Relaxed structures: P-3m1 Co2AlSi2(11-20) on P4/mmm FePd(101)

2 cells of Co2AlSi2(11-20) on 5 of FePd(101), with [0001] along [10-1]; the film is strained by +0.4% and +0.3% in the plane and −0.1% along its normal. The learned potential PET-MAD placed the film on the substrate, for up to three pairs of terminations. DFT then relaxed up to 6 Å on each side of the interface, with the rest of the substrate held and the rest of the film rigid, and the same atoms of each slab alone.

The strained slab of P-3m1 Co2AlSi2(11-20) alone (12 Al, 24 Co and 24 Si atoms), relaxed in r2SCAN+rVV10:
60
Lattice="0 4.5977 0 -13.4995 0 0 0 0 23.04" pbc="T T F"
Al -6.944 4.12 6.548
Al -0.194 4.12 6.549
Co -11.424 0.226 6.724
Co -4.675 0.226 6.724
Si -9.247 1.144 6.744
Si -2.498 1.144 6.743
Si -11.391 2.498 6.744
Si -4.641 2.498 6.744
Co -9.213 3.416 6.724
Co -2.464 3.416 6.724
Co -8.046 0.274 8.63
Co -1.296 0.274 8.63
Si -12.575 1.111 8.575
Si -5.825 1.111 8.574
Si -8.064 2.53 8.575
Si -1.314 2.53 8.575
Co -12.593 3.368 8.63
Co -5.843 3.368 8.63
Al -10.319 4.12 8.635
Al -3.57 4.12 8.635
Co -11.444 0.265 10.553
Co -4.694 0.265 10.553
Si -9.187 1.131 10.55
Si -2.437 1.131 10.55
Si -11.451 2.511 10.55
Si -4.702 2.511 10.55
Co -9.194 3.377 10.553
Co -2.444 3.376 10.553
Al -6.944 4.119 10.557
Al -0.194 4.119 10.557
Co -8.068 0.265 12.482
Co -1.318 0.265 12.482
Si -12.557 1.122 12.502
Si -5.808 1.122 12.502
Si -8.081 2.518 12.504
Si -1.331 2.518 12.504
Co -12.569 3.375 12.483
Co -5.819 3.375 12.483
Al -10.319 4.122 12.487
Al -3.57 4.122 12.487
Co -11.425 0.274 14.41
Co -4.675 0.274 14.41
Co -9.214 3.369 14.409
Co -2.464 3.369 14.409
Al -6.945 4.123 14.404
Al -0.195 4.123 14.404
Si -9.199 1.108 14.478
Si -2.449 1.108 14.478
Si -11.442 2.536 14.479
Si -4.692 2.536 14.479
Co -8.051 0.231 16.31
Co -1.301 0.231 16.31
Si -12.632 1.144 16.296
Si -5.883 1.144 16.296
Si -8.003 2.505 16.294
Si -1.254 2.505 16.294
Co -12.583 3.417 16.309
Co -5.834 3.417 16.309
Al -10.32 4.12 16.505
Al -3.57 4.12 16.505
